Relaxed structures: CH on HfS3

In the stack, the two sheets are strained by up to about 3% to share a cell.

The stack (C40H40Hf12S36), relaxed in r2SCAN+rVV10:
128
Lattice="8.7801 0 0 -0.0373 12.5577 0 0 0 25.2973" pbc="T T F"
S 4.924 0.799 7.001
S 0.259 1.198 7.009
S 7.845 2.892 6.999
S 3.179 3.29 7.009
S 1.986 4.985 7
S 6.1 5.384 7.009
S 4.905 7.078 7.001
S 0.24 7.477 7.009
S 7.826 9.171 6.999
S 3.161 9.569 7.009
S 1.967 11.263 7
S 6.081 11.662 7.009
Hf 6.979 1.002 8.559
Hf 1.12 3.094 8.559
Hf 4.04 5.187 8.559
Hf 6.961 7.28 8.559
Hf 1.101 9.373 8.559
Hf 4.022 11.466 8.559
S 2.589 1.002 9.46
S 5.51 3.093 9.461
S 8.43 5.187 9.461
S 2.57 7.281 9.46
S 5.491 9.372 9.461
S 8.412 11.466 9.461
S 8.438 2.048 10.412
S 2.58 4.141 10.411
S 5.5 6.236 10.411
S 8.42 8.327 10.412
S 2.561 10.42 10.411
S 5.481 12.515 10.411
Hf 4.049 2.049 11.312
Hf 6.969 4.142 11.312
Hf 1.11 6.234 11.312
Hf 4.031 8.327 11.312
Hf 6.951 10.42 11.312
Hf 1.092 12.513 11.311
S 3.185 0.157 12.868
S 1.99 1.853 12.864
S 6.105 2.252 12.871
S 4.909 3.945 12.863
S 0.244 4.343 12.87
S 7.831 6.038 12.863
S 3.166 6.437 12.87
S 1.972 8.131 12.864
S 6.086 8.53 12.871
S 4.891 10.223 12.865
S 0.226 10.621 12.871
S 7.813 12.316 12.861
H 3.238 0.17 15.627
H 7.627 0.171 15.627
H 1.038 1.426 15.625
H 5.428 1.425 15.625
H 3.23 2.682 15.623
H 7.62 2.682 15.623
H 1.032 3.937 15.626
H 5.421 3.938 15.627
H 3.222 5.193 15.625
H 7.612 5.193 15.626
H 1.024 6.449 15.623
H 5.414 6.449 15.622
H 3.216 7.705 15.625
H 7.605 7.705 15.624
H 1.016 8.961 15.625
H 5.406 8.96 15.626
H 3.207 10.217 15.623
H 7.597 10.216 15.623
H 1.009 11.472 15.624
H 5.399 11.473 15.624
C 3.238 0.171 16.733
C 7.628 0.171 16.732
C 1.039 1.426 16.732
C 5.429 1.426 16.731
C 3.23 2.682 16.731
C 7.62 2.682 16.731
C 1.032 3.937 16.731
C 5.422 3.938 16.732
C 3.223 5.193 16.731
C 7.613 5.193 16.732
C 1.024 6.449 16.731
C 5.414 6.449 16.73
C 3.215 7.705 16.731
C 7.606 7.705 16.73
C 1.016 8.961 16.731
C 5.406 8.961 16.732
C 3.208 10.217 16.73
C 7.598 10.217 16.731
C 1.009 11.473 16.731
C 5.399 11.473 16.731
C 0.309 0.17 17.192
C 4.699 0.17 17.193
C 2.5 1.426 17.192
C 6.89 1.426 17.192
C 0.302 2.681 17.192
C 4.692 2.681 17.192
C 2.493 3.937 17.192
C 6.883 3.937 17.192
C 0.294 5.192 17.192
C 4.684 5.193 17.192
C 2.486 6.448 17.191
C 6.876 6.449 17.192
C 0.287 7.705 17.192
C 4.677 7.704 17.192
C 2.478 8.96 17.192
C 6.868 8.96 17.192
C 0.279 10.216 17.192
C 4.669 10.216 17.192
C 2.471 11.472 17.192
C 6.861 11.472 17.192
H 0.31 0.17 18.299
H 4.7 0.17 18.299
H 2.501 1.426 18.298
H 6.891 1.426 18.298
H 0.302 2.681 18.298
H 4.692 2.681 18.298
H 2.494 3.937 18.299
H 6.884 3.937 18.298
H 0.295 5.193 18.298
H 4.685 5.193 18.298
H 2.486 6.449 18.298
H 6.876 6.449 18.298
H 0.287 7.704 18.298
H 4.677 7.704 18.298
H 2.478 8.96 18.298
H 6.869 8.96 18.298
H 0.279 10.216 18.298
H 4.669 10.216 18.298
H 2.471 11.471 18.298
H 6.861 11.471 18.298
